Relaxed crystal structures

PbSn3O8 (Immm), relaxed in r2SCAN+rVV10:
{"group": "Immm", "cell": {"a": 6.792, "b": 6.772, "c": 6.498}, "sites": [["Pb", "2a", 0, 0, 0], ["Sn", "2c", 0.5, 0.5, 0], ["Sn", "4j", 0.5, 0, 0.2508], ["O", "4e", 0.3124, 0, 0], ["O", "4f", 0.1924, 0.5, 0], ["O", "8l", 0, 0.1978, 0.2603]]}

PbSn3O8 (R-3), relaxed in r2SCAN+rVV10:
{"group": "R-3", "cell": {"a": 7.334, "c": 8.809}, "sites": [["Pb", "3a", 0, 0, 0], ["Sn", "9e", 0.5, 0, 0], ["O", "6c", 0, 0, 0.3325], ["O", "18f", 0.2825, 0.0439, 0.8845]]}

PbSn3O8 (P2/m), relaxed in r2SCAN+rVV10:
{"group": "P2/m", "cell": {"a": 9.626, "b": 3.241, "c": 4.795, "beta": 89.91}, "sites": [["Pb", "1a", 0, 0, 0], ["Sn", "1d", 0.5, 0, 0], ["Sn", "2n", 0.2571, 0.5, 0.4998], ["O", "2m", 0.1623, 0, 0.3123], ["O", "2m", 0.6488, 0, 0.3052], ["O", "2n", 0.1029, 0.5, 0.7954], ["O", "2n", 0.5944, 0.5, 0.8068]]}

CdSn2O5 (C2/c), relaxed in r2SCAN+rVV10:
{"group": "C2/c", "cell": {"a": 10.5, "b": 5.631, "c": 7.484, "beta": 110.17}, "sites": [["Cd", "4b", 0, 0.5, 0], ["Sn", "8f", 0.1315, 1.0068, 0.2126], ["O", "8f", 0.1965, 0.683, 0.1679], ["O", "8f", 0.0823, -0.1374, 0.4381], ["O", "4e", 0, 0.2664, 0.25]]}

PbSn3O8 (C222), relaxed in r2SCAN+rVV10:
{"group": "C222", "cell": {"a": 5.714, "b": 10.314, "c": 5.72}, "sites": [["Pb", "2a", 0, 0, 0], ["Sn", "2c", 0.5, 0, 0.5], ["Sn", "4k", 0.25, 0.25, 0.2532], ["O", "4g", 0, 0.2107, 0], ["O", "4h", 0, 0.2958, 0.5], ["O", "8l", 0.2549, 0.0501, 0.257]]}
